Relaxed crystal structures

Li3SmBi2 (P-3m1), relaxed in r2SCAN:
{"group": "P-3m1", "cell": {"a": 4.659, "c": 7.424}, "sites": [["Li", "1a", 0, 0, 0], ["Li", "2d", "1/3", "2/3", 0.1456], ["Sm", "1b", 0, 0, 0.5], ["Bi", "2d", "1/3", "2/3", 0.7509]]}

Li4Sm3Sn4 (Immm), relaxed in r2SCAN:
{"group": "Immm", "cell": {"a": 15.324, "b": 7.175, "c": 4.645}, "sites": [["Sm", "2d", 0.5, 0, 0.5], ["Sm", "4e", 0.1298, 0, 0], ["Li", "8n", 0.3271, 0.1906, 0], ["Sn", "4f", 0.2137, 0.5, 0], ["Sn", "4h", 0, 0.1981, 0.5]]}

Li3MgBi2 (I-42d), relaxed in r2SCAN:
{"group": "I-42d", "cell": {"a": 6.88, "c": 12.256}, "sites": [["Mg", "4a", 0, 0, 0], ["Li", "4b", 0, 0, 0.5], ["Bi", "8d", 0.2624, 0.25, 0.125], ["Li", "8d", 0.711, 0.25, 0.125]]}

Li3MgBi2 (I-42d), relaxed in r2SCAN:
{"group": "I-42d", "cell": {"a": 6.665, "c": 13.641}, "sites": [["Mg", "4a", 0, 0, 0], ["Li", "4b", 0, 0, 0.5], ["Bi", "8d", 0.2535, 0.25, 0.125], ["Li", "8c", 0, 0, 0.2499]]}

Li3SmMg4 (I-42d), relaxed in r2SCAN:
{"group": "I-42d", "cell": {"a": 7.051, "c": 14.909}, "sites": [["Sm", "4a", 0, 0, 0], ["Li", "4b", 0, 0, 0.5], ["Mg", "8c", 0, 0, 0.2354], ["Li", "8d", 0.2802, 0.25, 0.125], ["Mg", "8d", 0.7194, 0.25, 0.125]]}

Li2Sm (P63/mmc), relaxed in r2SCAN:
{"group": "P6_3/mmc", "cell": {"a": 6.015, "c": 9.505}, "sites": [["Sm", "4f", "1/3", "2/3", 0.0545], ["Li", "2a", 0, 0, 0], ["Li", "6h", 0.8344, 0.6688, 0.25]]}

Li4SmPb2 (Imma), relaxed in r2SCAN:
{"group": "Imma", "cell": {"a": 6.155, "b": 6.418, "c": 16.04}, "sites": [["Li", "4a", 0, 0, 0], ["Li", "4e", 0, 0.25, 0.1448], ["Li", "8g", 0.25, 0.5087, 0.25], ["Sm", "4e", 0, 0.25, 0.5822], ["Pb", "4e", 0, 0.25, 0.3761], ["Pb", "4e", 0, 0.25, 0.8603]]}

Li5SmPb2 (I41/amd), relaxed in r2SCAN:
{"group": "I4_1/amd", "origin": 1, "cell": {"a": 6.84, "c": 13.773}, "sites": [["Sm", "4a", 0, 0, 0], ["Li", "4b", 0, 0, 0.5], ["Pb", "8e", 0, 0, 0.2412], ["Li", "16f", 0.2856, 0.25, 0.125]]}

Li9Sm2Tl5 (C2), relaxed in r2SCAN:
{"group": "I2", "cell": {"a": 6.73, "b": 6.947, "c": 14.085, "beta": 90.03}, "sites": [["Sm", "4c", 0.7497, 0.245, 0.1222], ["Li", "4c", 0.7632, 0.274, 0.6305], ["Tl", "4c", 0.7669, 0.2631, 0.3567], ["Tl", "4c", 0.7422, 0.2377, 0.8812], ["Li", "4c", 0.0284, 0.0003, 0.2531], ["Li", "4c", 0.4681, 0.0137, 0.2615], ["Tl", "2a", 0, 0.5472, 0], ["Li", "2a", 0, 0.9557, 0], ["Li", "2b", 0, 0.4689, 0.5], ["Li", "2b", 0, 0.0402, 0.5]]}

Li4SmTl3 (Ima2), relaxed in r2SCAN:
{"group": "Ima2", "cell": {"a": 6.865, "b": 13.657, "c": 7.276}, "sites": [["Sm", "4b", 0.25, 0.8867, 0.24], ["Li", "4b", 0.25, 0.3574, 0.312], ["Tl", "4b", 0.25, 0.6485, 0.2903], ["Tl", "4b", 0.25, 0.1271, 0.2247], ["Li", "8c", 0.0211, 0.2712, 0.0221], ["Tl", "4a", 0, 0, 0.5542], ["Li", "4a", 0, 0, 0.9513]]}

Li4SmHg3 (Cmcm), relaxed in r2SCAN:
{"group": "Cmcm", "cell": {"a": 9.644, "b": 9.942, "c": 6.837}, "sites": [["Sm", "4a", 0, 0, 0], ["Li", "4b", 0, 0.5, 0], ["Li", "8d", 0.25, 0.25, 0], ["Li", "4c", 0, 0.2885, 0.25], ["Hg", "4c", 0, 0.7316, 0.25], ["Hg", "8g", 0.273, 0.0087, 0.25]]}

Li4SmTl3 (Cc), relaxed in r2SCAN:
{"group": "Cc", "cell": {"a": 9.963, "b": 9.908, "c": 8.434, "beta": 125.09}, "sites": [["Sm", "4a", 0, 0.1213, 0], ["Li", "4a", 0.5445, 0.1621, 0.064], ["Tl", "4a", 0.2278, 0.1491, 0.4897], ["Tl", "4a", 0.7784, 0.1156, 0.5251], ["Tl", "4a", 0.393, 0.1008, 0.2686], ["Li", "4a", 0.3737, 0.6396, 0.2604], ["Li", "4a", 0.0961, 0.3998, 0.2404], ["Li", "4a", 0.7025, 0.3852, 0.3126]]}

Li4SmMg3 (Cmcm), relaxed in r2SCAN:
{"group": "Cmcm", "cell": {"a": 10.516, "b": 10.438, "c": 6.687}, "sites": [["Sm", "4a", 0, 0, 0], ["Li", "4b", 0, 0.5, 0], ["Li", "8d", 0.25, 0.25, 0], ["Li", "4c", 0, 0.2777, 0.25], ["Mg", "4c", 0, 0.7257, 0.25], ["Mg", "8g", 0.2736, -0.0001, 0.25]]}

Li9Sm3Hg4 (C2), relaxed in r2SCAN:
{"group": "I2", "cell": {"a": 6.572, "b": 7.378, "c": 13.508, "beta": 90.21}, "sites": [["Sm", "4c", 0.714, 0.238, 0.1258], ["Li", "4c", 0.7187, 0.3588, 0.6512], ["Hg", "4c", 0.7356, 0.3084, 0.3568], ["Hg", "4c", 0.7632, 0.2579, 0.8839], ["Li", "4c", 0.0294, 0.0744, 0.2826], ["Li", "4c", 0.4759, 0.0172, 0.2691], ["Sm", "2a", 0, 0.562, 0], ["Li", "2a", 0, 1.0066, 0], ["Li", "2b", 0, 0.4405, 0.5], ["Li", "2b", 0, 0.0755, 0.5]]}

Li8Sm3Hg5 (C2), relaxed in r2SCAN:
{"group": "I2", "cell": {"a": 6.409, "b": 7.606, "c": 13.603, "beta": 91.17}, "sites": [["Sm", "4c", 0.7018, 0.238, 0.1189], ["Li", "4c", 0.7142, 0.364, 0.6585], ["Hg", "4c", 0.7184, 0.3245, 0.3497], ["Hg", "4c", 0.7874, 0.2478, 0.8753], ["Li", "4c", 0.0166, 0.0836, 0.2931], ["Li", "4c", 0.4864, 0.0192, 0.2698], ["Sm", "2a", 0, 0.5688, 0], ["Li", "2a", 0, 0.0045, 0], ["Li", "2b", 0, 0.4043, 0.5], ["Hg", "2b", 0, 0.0537, 0.5]]}

Li9Sm3Tl4 (C2), relaxed in r2SCAN:
{"group": "I2", "cell": {"a": 6.643, "b": 7.237, "c": 14.297, "beta": 90.01}, "sites": [["Sm", "4c", 0.7264, 0.238, 0.1282], ["Li", "4c", 0.73, 0.3511, 0.6488], ["Tl", "4c", 0.7449, 0.2954, 0.3577], ["Tl", "4c", 0.7551, 0.2589, 0.8841], ["Li", "4c", 0.033, 0.059, 0.278], ["Li", "4c", 0.4757, 0.0214, 0.2679], ["Sm", "2a", 0, 0.5555, 0], ["Li", "2a", 0, 1.0033, 0], ["Li", "2b", 0, 0.448, 0.5], ["Li", "2b", 0, 0.0593, 0.5]]}

Li9Sm3Tl4 (C2), relaxed in PBEsol:
{"group": "I2", "cell": {"a": 6.571, "b": 7.179, "c": 14.116, "beta": 89.83}, "sites": [["Sm", "4c", 0.7297, 0.238, 0.1268], ["Li", "4c", 0.7352, 0.3404, 0.6472], ["Tl", "4c", 0.7452, 0.2932, 0.3572], ["Tl", "4c", 0.7538, 0.2538, 0.8844], ["Li", "4c", 0.031, 0.0505, 0.2753], ["Li", "4c", 0.4758, 0.0196, 0.2672], ["Sm", "2a", 0, 0.5505, 0], ["Li", "2a", 0, -0.0029, 0], ["Li", "2b", 0, 0.4499, 0.5], ["Li", "2b", 0, 0.0573, 0.5]]}
